Relaxed structures from a DFT study of the fcc Ir(111) / 3.5 O atoms per nm² / fcc Ir(111) junction

They can include metastable forms and reference structures, such as a clean host or a free molecule. Learned potentials proposed many of the starting structures, and made any amorphous part.

The stack (Ir89O2), relaxed in r2SCAN under constraints:
91
Lattice="8.1564 0 0 -4.0782 7.0637 0 0 0 34" pbc="T T F"
Ir 0 1.57 6.5
Ir 2.719 1.57 6.5
Ir 5.438 1.57 6.5
Ir -1.359 3.924 6.5
Ir 1.359 3.924 6.5
Ir 4.078 3.924 6.5
Ir -2.719 6.279 6.5
Ir 0 6.279 6.5
Ir 2.719 6.279 6.5
Ir 1.359 0.785 8.72
Ir 4.078 0.785 8.72
Ir 6.797 0.785 8.72
Ir 0 3.139 8.72
Ir 2.719 3.139 8.72
Ir 5.438 3.139 8.72
Ir -1.359 5.494 8.72
Ir 1.359 5.494 8.72
Ir 4.078 5.494 8.72
Ir 1.362 2.352 10.918
Ir 4.072 2.357 10.918
Ir 6.796 2.354 10.916
Ir -0.001 4.713 10.918
Ir 2.706 4.702 10.914
Ir 5.435 4.712 10.921
Ir -1.363 7.061 10.927
Ir 1.358 7.057 10.918
Ir 4.08 7.06 10.921
Ir 0.021 1.579 13.139
Ir 5.415 1.557 13.12
Ir -1.341 3.938 13.139
Ir 1.367 3.929 13.142
Ir 4.068 3.938 13.147
Ir 2.725 6.263 13.147
Ir 2.715 1.57 13.167
Ir -2.718 6.279 13.179
Ir -0.002 6.276 13.167
Ir 6.797 0.82 15.212
Ir 5.468 3.122 15.212
Ir 1.347 0.79 15.412
Ir 4.071 0.781 15.403
Ir 2.716 3.147 15.418
Ir 0.024 3.153 15.382
Ir -1.362 5.481 15.412
Ir 1.365 5.488 15.418
Ir 4.071 5.49 15.429
O 6.742 1.037 17.165
O 5.629 2.966 17.165
Ir 3.9 2.257 17.728
Ir 1.279 2.36 17.658
Ir -0.036 4.638 17.658
Ir 2.7 4.699 17.651
Ir -1.396 7.043 17.66
Ir 1.185 6.959 17.728
Ir -2.692 4.812 17.756
Ir -3.976 7.036 17.756
Ir 2.663 1.545 19.915
Ir 5.392 1.544 19.934
Ir -0.056 1.571 19.911
Ir -1.387 3.876 19.911
Ir 1.312 3.898 19.886
Ir 4.045 3.895 19.905
Ir -0.05 6.244 19.915
Ir -2.753 6.259 19.934
Ir 2.677 6.265 19.905
Ir 1.314 0.763 22.148
Ir 4.029 0.757 22.146
Ir 6.753 0.762 22.13
Ir -0.038 3.118 22.135
Ir 2.674 3.114 22.138
Ir 5.395 3.113 22.13
Ir -1.401 5.466 22.148
Ir 1.315 5.469 22.138
Ir 4.042 5.474 22.14
Ir 1.316 2.33 24.338
Ir 4.034 2.33 24.338
Ir 6.753 2.33 24.338
Ir -0.044 4.684 24.338
Ir 2.675 4.684 24.338
Ir 5.394 4.684 24.338
Ir -1.403 7.039 24.338
Ir 1.316 7.039 24.338
Ir 4.034 7.039 24.338
Ir -0.044 1.545 26.558
Ir 2.675 1.545 26.558
Ir 5.394 1.545 26.558
Ir -1.403 3.899 26.558
Ir 1.316 3.899 26.558
Ir 4.034 3.899 26.558
Ir -2.763 6.254 26.558
Ir -0.044 6.254 26.558
Ir 2.675 6.254 26.558

The stack (Ir89O2), relaxed in r2SCAN under constraints:
91
Lattice="8.1564 0 0 -4.0782 7.0637 0 0 0 34" pbc="T T F"
Ir 0 1.57 6.5
Ir 2.719 1.57 6.5
Ir 5.438 1.57 6.5
Ir -1.359 3.924 6.5
Ir 1.359 3.924 6.5
Ir 4.078 3.924 6.5
Ir -2.719 6.279 6.5
Ir 0 6.279 6.5
Ir 2.719 6.279 6.5
Ir 1.359 0.785 8.72
Ir 4.078 0.785 8.72
Ir 6.797 0.785 8.72
Ir 0 3.139 8.72
Ir 2.719 3.139 8.72
Ir 5.438 3.139 8.72
Ir -1.359 5.494 8.72
Ir 1.359 5.494 8.72
Ir 4.078 5.494 8.72
Ir 2.716 0 10.927
Ir 5.436 0.005 10.916
Ir -1.356 2.352 10.911
Ir 1.359 2.358 10.92
Ir 4.073 2.352 10.911
Ir -0.004 4.706 10.92
Ir 2.718 4.708 10.92
Ir 5.437 4.701 10.912
Ir 4.077 7.062 10.928
Ir 0.027 1.571 13.146
Ir 2.688 1.57 13.147
Ir 5.435 1.578 13.123
Ir -1.355 3.91 13.142
Ir 4.07 3.911 13.143
Ir -2.72 6.276 13.125
Ir 1.359 3.918 13.171
Ir -0.011 6.282 13.152
Ir 2.726 6.285 13.153
Ir 4.151 0.908 15.301
Ir 6.719 0.907 15.302
Ir -1.36 5.339 15.328
Ir 4.072 5.341 15.329
Ir 0.044 3.125 15.4
Ir 2.673 3.122 15.398
Ir 5.435 3.146 15.399
Ir 1.357 5.522 15.408
O 0.246 0.129 15.892
O 2.473 0.126 15.894
Ir 5.435 0.037 17.628
Ir -1.351 2.39 17.646
Ir 4.063 2.389 17.646
Ir 0.005 4.757 17.64
Ir 2.709 4.755 17.64
Ir 1.356 2.426 17.676
Ir -2.723 4.743 17.654
Ir 0.028 0.062 17.846
Ir 2.686 0.06 17.847
Ir -0.006 1.637 19.919
Ir 2.72 1.637 19.918
Ir 5.435 1.616 19.878
Ir -1.36 3.966 19.892
Ir 1.356 3.978 19.915
Ir 4.073 3.967 19.891
Ir -2.722 6.297 19.938
Ir 0.015 6.321 19.911
Ir 2.699 6.322 19.91
Ir 1.355 0.826 22.142
Ir 4.079 0.826 22.137
Ir 6.789 0.826 22.136
Ir -0.008 3.183 22.139
Ir 2.718 3.183 22.139
Ir 5.433 3.179 22.131
Ir -1.358 5.534 22.139
Ir 1.355 5.522 22.144
Ir 4.068 5.532 22.14
Ir -0.005 0.041 24.338
Ir 2.714 0.041 24.338
Ir 5.432 0.041 24.338
Ir -1.365 2.395 24.338
Ir 1.354 2.395 24.338
Ir 4.073 2.395 24.338
Ir -2.724 4.75 24.338
Ir -0.005 4.75 24.338
Ir 2.713 4.75 24.338
Ir -0.005 1.61 26.558
Ir 2.714 1.61 26.558
Ir 5.432 1.61 26.558
Ir -1.365 3.965 26.558
Ir 1.354 3.965 26.558
Ir 4.073 3.965 26.558
Ir -2.724 6.32 26.558
Ir -0.005 6.32 26.558
Ir 2.713 6.32 26.558

The stack (Ir89O2), relaxed in r2SCAN under constraints:
91
Lattice="8.1564 0 0 -4.0782 7.0637 0 0 0 34" pbc="T T F"
Ir 0 1.57 6.5
Ir 2.719 1.57 6.5
Ir 5.438 1.57 6.5
Ir -1.359 3.924 6.5
Ir 1.359 3.924 6.5
Ir 4.078 3.924 6.5
Ir -2.719 6.279 6.5
Ir 0 6.279 6.5
Ir 2.719 6.279 6.5
Ir 1.359 0.785 8.72
Ir 4.078 0.785 8.72
Ir 6.797 0.785 8.72
Ir 0 3.139 8.72
Ir 2.719 3.139 8.72
Ir 5.438 3.139 8.72
Ir -1.359 5.494 8.72
Ir 1.359 5.494 8.72
Ir 4.078 5.494 8.72
Ir 8.154 0 10.918
Ir -1.361 2.358 10.911
Ir 1.36 2.356 10.918
Ir 4.068 2.359 10.932
Ir -2.718 4.71 10.919
Ir -0.005 4.71 10.927
Ir 2.717 4.707 10.919
Ir -1.361 7.061 10.918
Ir 1.353 7.06 10.911
Ir 0.01 1.585 13.135
Ir 2.728 1.571 13.142
Ir 5.441 1.565 13.146
Ir 4.08 3.911 13.142
Ir 2.708 6.258 13.134
Ir -1.363 3.92 13.159
Ir 1.356 3.924 13.159
Ir -2.726 6.28 13.152
Ir -0.001 6.279 13.159
Ir 6.866 0.743 15.236
Ir 1.377 0.8 15.347
Ir 4.072 5.469 15.347
Ir 4.088 0.789 15.385
Ir -0.004 3.133 15.4
Ir 2.718 3.138 15.401
Ir 5.436 3.124 15.385
Ir -1.381 5.503 15.381
Ir 1.362 5.499 15.4
O 7.112 0.599 17.194
Ir 2.739 0.12 17.549
Ir 5.338 4.623 17.549
Ir 1.336 2.402 17.633
Ir 4.045 2.368 17.643
Ir -0.048 4.734 17.631
Ir 2.661 4.7 17.634
Ir -1.339 2.475 17.721
Ir 1.261 6.982 17.72
O -3.112 6.501 18.069
Ir -0.073 1.631 19.921
Ir 2.64 1.605 19.868
Ir 5.382 1.598 19.89
Ir -1.436 3.982 19.882
Ir 1.287 3.963 19.867
Ir 4.005 3.968 19.868
Ir -0.088 6.312 19.883
Ir 2.625 6.305 19.922
Ir -2.864 6.358 20.031
Ir 1.293 0.842 22.136
Ir 4.005 0.823 22.12
Ir 6.725 0.823 22.123
Ir -0.079 3.191 22.137
Ir 2.644 3.178 22.122
Ir 5.366 3.179 22.119
Ir -1.441 5.538 22.125
Ir 1.272 5.531 22.138
Ir 3.991 5.518 22.137
Ir 2.643 0.039 24.328
Ir 5.362 0.039 24.328
Ir 8.081 0.039 24.328
Ir 1.284 2.394 24.328
Ir 4.002 2.394 24.328
Ir 6.721 2.394 24.328
Ir -0.076 4.748 24.328
Ir 2.643 4.748 24.328
Ir 5.362 4.748 24.328
Ir -0.076 1.609 26.548
Ir 2.643 1.609 26.548
Ir 5.362 1.609 26.548
Ir -1.435 3.963 26.548
Ir 1.284 3.963 26.548
Ir 4.002 3.963 26.548
Ir -2.795 6.318 26.548
Ir -0.076 6.318 26.548
Ir 2.643 6.318 26.548

The stack (Ir89O2), relaxed in r2SCAN under constraints:
91
Lattice="8.1564 0 0 -4.0782 7.0637 0 0 0 34" pbc="T T F"
Ir 0 1.57 6.5
Ir 2.719 1.57 6.5
Ir 5.438 1.57 6.5
Ir -1.359 3.924 6.5
Ir 1.359 3.924 6.5
Ir 4.078 3.924 6.5
Ir -2.719 6.279 6.5
Ir 0 6.279 6.5
Ir 2.719 6.279 6.5
Ir 1.359 0.785 8.72
Ir 4.078 0.785 8.72
Ir 6.797 0.785 8.72
Ir 0 3.139 8.72
Ir 2.719 3.139 8.72
Ir 5.438 3.139 8.72
Ir -1.359 5.494 8.72
Ir 1.359 5.494 8.72
Ir 4.078 5.494 8.72
Ir 2.72 0.001 10.922
Ir 5.442 0.002 10.919
Ir 8.146 0.005 10.916
Ir 1.359 2.359 10.927
Ir 4.081 2.359 10.919
Ir 6.789 2.351 10.906
Ir 0.003 4.708 10.927
Ir 2.715 4.708 10.93
Ir 5.436 4.699 10.916
Ir -0.02 1.58 13.135
Ir 2.735 1.582 13.14
Ir 5.437 1.571 13.146
Ir -1.361 3.903 13.135
Ir -2.747 6.264 13.098
Ir 0.018 6.289 13.14
Ir 1.354 3.923 13.172
Ir 4.076 3.916 13.153
Ir 2.709 6.283 13.153
Ir 1.357 0.749 15.2
Ir -1.393 5.512 15.2
Ir 4.094 0.796 15.414
Ir 6.821 0.787 15.426
Ir 0.015 3.15 15.439
Ir 2.719 3.146 15.422
Ir 5.45 3.162 15.426
Ir 1.363 5.494 15.422
Ir 4.068 5.49 15.388
O 1.427 0.553 17.161
O -1.528 5.672 17.161
Ir 5.49 1.602 17.693
Ir 2.907 1.683 17.742
Ir 1.39 3.944 17.664
Ir 4.13 4.007 17.675
Ir 2.815 6.285 17.676
Ir 0.19 6.389 17.742
Ir -0.087 1.607 17.775
Ir -1.372 3.833 17.775
Ir 0.069 0.009 19.923
Ir 2.776 0.035 19.945
Ir 5.506 0.034 19.929
Ir 1.415 2.38 19.913
Ir 4.139 2.4 19.929
Ir 0.047 4.748 19.913
Ir 2.778 4.745 19.891
Ir -2.679 4.768 19.923
Ir -1.313 2.384 19.951
Ir 1.415 0.818 22.142
Ir -1.306 5.53 22.142
Ir 4.127 5.526 22.148
Ir 4.137 0.822 22.157
Ir 6.854 0.816 22.16
Ir 0.047 3.17 22.153
Ir 2.773 3.175 22.151
Ir 5.49 3.178 22.16
Ir 1.414 5.528 22.151
Ir 0.053 1.604 24.35
Ir 2.772 1.604 24.35
Ir 5.491 1.604 24.35
Ir -1.306 3.959 24.35
Ir 1.413 3.959 24.35
Ir 4.131 3.959 24.35
Ir -2.666 6.313 24.35
Ir 0.053 6.313 24.35
Ir 2.772 6.313 24.35
Ir 0.053 0.034 26.57
Ir 2.772 0.034 26.57
Ir 5.491 0.034 26.57
Ir -1.306 2.389 26.57
Ir 1.413 2.389 26.57
Ir 4.131 2.389 26.57
Ir -2.666 4.744 26.57
Ir 0.053 4.744 26.57
Ir 2.772 4.744 26.57

The stack (Ir89O2), relaxed in r2SCAN under constraints:
91
Lattice="8.1564 0 0 -4.0782 7.0637 0 0 0 34" pbc="T T F"
Ir 0 1.57 6.5
Ir 2.719 1.57 6.5
Ir 5.438 1.57 6.5
Ir -1.359 3.924 6.5
Ir 1.359 3.924 6.5
Ir 4.078 3.924 6.5
Ir -2.719 6.279 6.5
Ir 0 6.279 6.5
Ir 2.719 6.279 6.5
Ir 1.359 0.785 8.72
Ir 4.078 0.785 8.72
Ir 6.797 0.785 8.72
Ir 0 3.139 8.72
Ir 2.719 3.139 8.72
Ir 5.438 3.139 8.72
Ir -1.359 5.494 8.72
Ir 1.359 5.494 8.72
Ir 4.078 5.494 8.72
Ir -0.001 0.002 10.927
Ir 2.72 0 10.919
Ir -1.358 2.353 10.927
Ir 1.365 2.358 10.912
Ir 4.081 2.351 10.91
Ir 0 4.71 10.919
Ir 2.717 4.713 10.91
Ir 5.43 4.705 10.917
Ir 1.354 7.061 10.921
Ir 5.452 1.544 13.147
Ir 0.002 1.571 13.124
Ir 2.732 1.569 13.14
Ir 1.366 3.936 13.14
Ir 4.07 3.92 13.118
Ir 2.704 6.304 13.146
Ir -1.359 3.915 13.156
Ir -2.726 6.284 13.156
Ir 0.004 6.281 13.178
Ir 1.494 0.861 15.327
Ir 5.295 3.143 15.294
Ir 0.133 3.219 15.327
Ir 4.01 5.369 15.294
Ir 4.119 0.757 15.394
Ir 2.716 3.138 15.376
Ir -1.384 5.48 15.405
Ir 1.356 5.543 15.394
O 7.933 0.144 15.908
O 6.81 2.089 15.908
Ir 4.046 2.323 17.643
Ir -0.056 4.682 17.647
Ir 2.675 4.698 17.642
Ir 5.397 4.686 17.63
Ir -1.412 7.03 17.647
Ir 1.319 2.332 17.655
Ir 1.293 7.026 17.681
Ir 6.738 2.286 17.869
Ir 3.988 7.048 17.869
Ir 1.32 0.761 19.93
Ir 4.011 0.756 19.916
Ir -0.041 3.119 19.93
Ir 2.661 3.107 19.923
Ir 5.36 3.117 19.934
Ir 4.019 5.44 19.934
Ir -1.422 5.459 19.898
Ir 1.3 5.452 19.916
Ir 6.711 0.737 19.971
Ir -0.057 1.538 22.147
Ir -1.418 3.895 22.142
Ir -2.775 6.245 22.142
Ir -0.062 6.245 22.14
Ir 2.664 1.539 22.151
Ir 5.369 1.542 22.153
Ir 1.304 3.895 22.151
Ir 4.011 3.887 22.164
Ir 2.659 6.236 22.153
Ir 1.3 2.322 24.35
Ir 4.018 2.322 24.35
Ir 6.737 2.322 24.35
Ir -0.06 4.677 24.35
Ir 2.659 4.677 24.35
Ir 5.378 4.677 24.35
Ir -1.419 7.031 24.35
Ir 1.3 7.031 24.35
Ir 4.018 7.031 24.35
Ir 1.3 0.753 26.57
Ir 4.018 0.753 26.57
Ir 6.737 0.753 26.57
Ir -0.06 3.107 26.57
Ir 2.659 3.107 26.57
Ir 5.378 3.107 26.57
Ir -1.419 5.462 26.57
Ir 1.3 5.462 26.57
Ir 4.018 5.462 26.57

The stack (Ir89O2), relaxed in r2SCAN under constraints:
91
Lattice="8.1564 0 0 -4.0782 7.0637 0 0 0 34" pbc="T T F"
Ir 0 1.57 6.5
Ir 2.719 1.57 6.5
Ir 5.438 1.57 6.5
Ir -1.359 3.924 6.5
Ir 1.359 3.924 6.5
Ir 4.078 3.924 6.5
Ir -2.719 6.279 6.5
Ir 0 6.279 6.5
Ir 2.719 6.279 6.5
Ir 1.359 0.785 8.72
Ir 4.078 0.785 8.72
Ir 6.797 0.785 8.72
Ir 0 3.139 8.72
Ir 2.719 3.139 8.72
Ir 5.438 3.139 8.72
Ir -1.359 5.494 8.72
Ir 1.359 5.494 8.72
Ir 4.078 5.494 8.72
Ir -1.358 2.356 10.927
Ir 1.36 2.351 10.919
Ir 4.076 2.354 10.932
Ir -0.003 4.711 10.919
Ir 2.721 4.71 10.918
Ir 5.435 4.708 10.919
Ir -1.361 7.063 10.916
Ir 1.358 7.062 10.932
Ir 4.076 7.062 10.919
Ir -0.001 1.567 13.139
Ir 2.719 1.564 13.139
Ir 5.435 1.568 13.147
Ir -1.362 3.925 13.139
Ir 1.357 3.923 13.126
Ir 4.079 3.918 13.135
Ir -0.004 6.282 13.139
Ir 2.714 6.283 13.135
Ir -2.723 6.276 13.163
Ir 0.008 3.144 15.339
Ir 4.073 5.491 15.342
Ir 1.377 0.76 15.372
Ir 4.077 0.784 15.402
Ir 6.808 0.781 15.374
Ir 2.71 3.128 15.361
Ir 5.44 3.151 15.374
Ir -1.372 5.521 15.372
Ir 1.345 5.491 15.361
Ir 0.075 1.699 17.527
Ir -1.209 3.924 17.527
Ir 2.733 1.522 17.634
Ir 5.462 1.584 17.637
Ir 3.951 3.849 17.552
Ir 1.373 3.932 17.638
Ir 2.59 6.206 17.552
Ir -0.034 6.314 17.634
O -2.724 4.987 18.116
O -3.84 6.919 18.116
Ir -1.321 2.377 19.843
Ir 2.786 0.038 19.902
Ir 5.483 0.033 19.859
Ir 1.402 2.368 19.868
Ir 4.13 2.376 19.859
Ir 0.033 4.739 19.868
Ir 2.753 4.729 19.87
Ir 0.077 0.009 20.071
Ir -2.673 4.771 20.071
Ir 1.421 0.825 22.146
Ir 4.131 0.815 22.149
Ir 6.834 0.823 22.141
Ir 0.047 3.166 22.116
Ir 2.761 3.161 22.125
Ir 5.489 3.152 22.141
Ir -1.293 5.527 22.146
Ir 1.4 5.519 22.125
Ir 4.099 5.505 22.162
Ir 0.043 1.594 24.341
Ir 2.761 1.594 24.341
Ir 5.48 1.594 24.341
Ir -1.317 3.948 24.341
Ir 1.402 3.948 24.341
Ir 4.121 3.948 24.341
Ir -2.676 6.303 24.341
Ir 0.043 6.303 24.341
Ir 2.761 6.303 24.341
Ir 0.043 0.024 26.561
Ir 2.761 0.024 26.561
Ir 5.48 0.024 26.561
Ir -1.317 2.379 26.561
Ir 1.402 2.379 26.561
Ir 4.121 2.379 26.561
Ir -2.676 4.733 26.561
Ir 0.043 4.733 26.561
Ir 2.761 4.733 26.561

The stack (Ir89O2), relaxed in r2SCAN under constraints:
91
Lattice="8.1564 0 0 -4.0782 7.0637 0 0 0 34" pbc="T T F"
Ir 0 1.57 6.5
Ir 2.719 1.57 6.5
Ir 5.438 1.57 6.5
Ir -1.359 3.924 6.5
Ir 1.359 3.924 6.5
Ir 4.078 3.924 6.5
Ir -2.719 6.279 6.5
Ir 0 6.279 6.5
Ir 2.719 6.279 6.5
Ir 1.359 0.785 8.72
Ir 4.078 0.785 8.72
Ir 6.797 0.785 8.72
Ir 0 3.139 8.72
Ir 2.719 3.139 8.72
Ir 5.438 3.139 8.72
Ir -1.359 5.494 8.72
Ir 1.359 5.494 8.72
Ir 4.078 5.494 8.72
Ir 5.434 0.002 10.916
Ir 8.154 -0.001 10.918
Ir -1.361 2.358 10.919
Ir 1.347 2.361 10.933
Ir 4.075 2.36 10.911
Ir -0.004 4.708 10.92
Ir 2.719 4.711 10.919
Ir 5.431 4.712 10.925
Ir -1.367 7.062 10.911
Ir 0.006 1.573 13.143
Ir 2.719 1.568 13.144
Ir 5.444 1.587 13.134
Ir 1.358 3.915 13.143
Ir -0.014 6.261 13.133
Ir -1.367 3.927 13.16
Ir 4.07 3.924 13.158
Ir -2.725 6.282 13.159
Ir 2.707 6.284 13.153
Ir 4.143 0.747 15.233
Ir 6.81 0.806 15.347
Ir 1.347 5.472 15.348
Ir 1.368 0.794 15.386
Ir -0.007 3.143 15.406
Ir 2.713 3.124 15.386
Ir 5.429 3.138 15.406
Ir -1.363 5.501 15.406
Ir 4.053 5.507 15.384
O 4.388 0.605 17.193
Ir 0.015 0.124 17.541
Ir 2.616 4.629 17.54
Ir 1.327 2.37 17.632
Ir 6.77 2.4 17.627
Ir -0.055 4.709 17.629
Ir 5.386 4.738 17.621
Ir 4.095 2.48 17.722
Ir -1.462 6.986 17.72
O 2.332 6.499 18.083
Ir -0.097 1.613 19.867
Ir 2.65 1.608 19.902
Ir 5.353 1.642 19.935
Ir -1.45 3.975 19.875
Ir 1.272 3.983 19.869
Ir 3.984 4 19.883
Ir -2.832 6.321 19.885
Ir -0.106 6.314 19.935
Ir 2.555 6.372 20.053
Ir 8.06 0.063 22.144
Ir 1.257 2.411 22.141
Ir 6.702 2.416 22.145
Ir -0.103 4.758 22.144
Ir 2.613 4.757 22.143
Ir 5.328 4.77 22.136
Ir 2.607 0.06 22.152
Ir 5.308 0.071 22.156
Ir 3.968 2.417 22.152
Ir 1.255 0.844 24.337
Ir 3.974 0.844 24.337
Ir 6.693 0.844 24.337
Ir -0.104 3.198 24.337
Ir 2.615 3.198 24.337
Ir 5.333 3.198 24.337
Ir -1.464 5.553 24.337
Ir 1.255 5.553 24.337
Ir 3.974 5.553 24.337
Ir -0.104 1.629 26.557
Ir 2.615 1.629 26.557
Ir 5.333 1.629 26.557
Ir -1.464 3.983 26.557
Ir 1.255 3.983 26.557
Ir 3.974 3.983 26.557
Ir -2.823 6.338 26.557
Ir -0.104 6.338 26.557
Ir 2.615 6.338 26.557

The stack (Ir89O2), relaxed in r2SCAN under constraints:
91
Lattice="8.1564 0 0 -4.0782 7.0637 0 0 0 34" pbc="T T F"
Ir 0 1.57 6.5
Ir 2.719 1.57 6.5
Ir 5.438 1.57 6.5
Ir -1.359 3.924 6.5
Ir 1.359 3.924 6.5
Ir 4.078 3.924 6.5
Ir -2.719 6.279 6.5
Ir 0 6.279 6.5
Ir 2.719 6.279 6.5
Ir 1.359 0.785 8.72
Ir 4.078 0.785 8.72
Ir 6.797 0.785 8.72
Ir 0 3.139 8.72
Ir 2.719 3.139 8.72
Ir 5.438 3.139 8.72
Ir -1.359 5.494 8.72
Ir 1.359 5.494 8.72
Ir 4.078 5.494 8.72
Ir 5.438 0.003 10.93
Ir 1.359 2.352 10.921
Ir 4.08 2.351 10.929
Ir 6.793 2.352 10.928
Ir -2.72 4.717 10.907
Ir -0.01 4.714 10.918
Ir 2.727 4.714 10.918
Ir -1.359 7.058 10.92
Ir 4.076 7.057 10.921
Ir -0.005 1.545 13.14
Ir 2.717 1.544 13.139
Ir -1.381 3.932 13.136
Ir 1.357 3.949 13.097
Ir 4.096 3.933 13.137
Ir -2.72 6.277 13.146
Ir 5.435 1.571 13.173
Ir -0.009 6.279 13.153
Ir 2.724 6.28 13.154
Ir 0.029 3.157 15.196
Ir 2.687 3.154 15.196
Ir 1.357 0.761 15.42
Ir 4.079 0.78 15.432
Ir 6.792 0.777 15.432
Ir -1.349 5.465 15.432
Ir 1.357 5.502 15.389
Ir 4.063 5.465 15.432
Ir 5.436 3.116 15.454
O 0.23 3.186 17.156
O 2.485 3.182 17.156
Ir -0.002 1.34 17.744
Ir 2.714 1.338 17.745
Ir 5.435 1.52 17.663
Ir -2.722 6.206 17.685
Ir 0.046 6.18 17.668
Ir 2.668 6.181 17.668
Ir -1.436 3.971 17.777
Ir 4.147 3.97 17.777
Ir 4.065 2.278 19.92
Ir 6.806 2.279 19.919
Ir 0.03 4.63 19.926
Ir 2.683 4.628 19.926
Ir -1.355 6.965 19.936
Ir 1.356 6.981 19.891
Ir 4.068 6.967 19.937
Ir 1.356 2.266 19.957
Ir 5.434 4.638 19.965
Ir 1.356 3.835 22.137
Ir -0.009 1.483 22.174
Ir 2.722 1.486 22.173
Ir 5.435 1.486 22.163
Ir -1.365 3.839 22.168
Ir 4.077 3.838 22.167
Ir -2.721 6.195 22.177
Ir 0.001 6.196 22.169
Ir 2.713 6.197 22.167
Ir 1.355 0.7 24.356
Ir 4.074 0.7 24.356
Ir 6.793 0.7 24.356
Ir -0.004 3.054 24.356
Ir 2.715 3.054 24.356
Ir 5.434 3.054 24.356
Ir -1.363 5.409 24.356
Ir 1.355 5.409 24.356
Ir 4.074 5.409 24.356
Ir 1.355 2.269 26.576
Ir 4.074 2.269 26.576
Ir 6.793 2.269 26.576
Ir -0.004 4.624 26.576
Ir 2.715 4.624 26.576
Ir 5.434 4.624 26.576
Ir -1.363 6.979 26.576
Ir 1.355 6.979 26.576
Ir 4.074 6.979 26.576

The stack (Ir89O2), relaxed in r2SCAN under constraints:
91
Lattice="8.1564 0 0 -4.0782 7.0637 0 0 0 34" pbc="T T F"
Ir 0 1.57 6.5
Ir 2.719 1.57 6.5
Ir 5.438 1.57 6.5
Ir -1.359 3.924 6.5
Ir 1.359 3.924 6.5
Ir 4.078 3.924 6.5
Ir -2.719 6.279 6.5
Ir 0 6.279 6.5
Ir 2.719 6.279 6.5
Ir 1.359 0.785 8.72
Ir 4.078 0.785 8.72
Ir 6.797 0.785 8.72
Ir 0 3.139 8.72
Ir 2.719 3.139 8.72
Ir 5.438 3.139 8.72
Ir -1.359 5.494 8.72
Ir 1.359 5.494 8.72
Ir 4.078 5.494 8.72
Ir -1.358 2.356 10.919
Ir 1.362 2.355 10.919
Ir 4.073 2.356 10.922
Ir -2.715 4.71 10.923
Ir 0 4.708 10.93
Ir 2.718 4.703 10.919
Ir -4.078 7.062 10.926
Ir -1.36 7.059 10.923
Ir 1.358 7.06 10.918
Ir 0.007 1.574 13.141
Ir 2.707 1.571 13.135
Ir 5.409 1.582 13.125
Ir -1.351 3.923 13.144
Ir 1.359 3.922 13.147
Ir 4.069 3.928 13.134
Ir 0.003 6.268 13.144
Ir 2.715 6.266 13.141
Ir -2.726 6.279 13.151
Ir 6.732 0.819 15.227
Ir 4.073 0.762 15.344
Ir 5.452 3.152 15.343
Ir 1.345 0.769 15.394
Ir 0.006 3.123 15.42
Ir 2.75 3.119 15.383
Ir -1.348 5.485 15.407
Ir 1.375 5.492 15.419
Ir 4.082 5.512 15.394
O 6.508 0.948 17.194
Ir 2.716 1.434 17.547
Ir 4.192 3.992 17.547
Ir -1.295 3.907 17.639
Ir 1.425 3.883 17.64
Ir 0.043 6.227 17.639
Ir -2.675 6.252 17.643
Ir 0.113 1.636 17.736
Ir 2.714 6.142 17.738
O 4.475 2.125 18.096
Ir -1.247 2.311 19.942
Ir 1.483 2.303 19.893
Ir -2.622 4.642 19.869
Ir 0.1 4.649 19.876
Ir 2.822 4.622 19.891
Ir -4 7.016 19.906
Ir -1.253 7.011 19.869
Ir 1.451 6.983 19.942
Ir 4.251 2.253 20.064
Ir 1.475 3.856 22.145
Ir -2.609 6.214 22.148
Ir 0.118 1.501 22.159
Ir 2.82 1.498 22.15
Ir 5.573 1.491 22.164
Ir -1.251 3.868 22.151
Ir 4.19 3.869 22.15
Ir 0.101 6.209 22.151
Ir 2.834 6.208 22.16
Ir 1.469 0.719 24.344
Ir 4.188 0.719 24.344
Ir 6.906 0.719 24.344
Ir 0.109 3.073 24.344
Ir 2.828 3.073 24.344
Ir 5.547 3.073 24.344
Ir -1.25 5.428 24.344
Ir 1.469 5.428 24.344
Ir 4.188 5.428 24.344
Ir -1.25 2.288 26.564
Ir 1.469 2.288 26.564
Ir 4.188 2.288 26.564
Ir -2.609 4.643 26.564
Ir 0.109 4.643 26.564
Ir 2.828 4.643 26.564
Ir -3.969 6.998 26.564
Ir -1.25 6.998 26.564
Ir 1.469 6.998 26.564
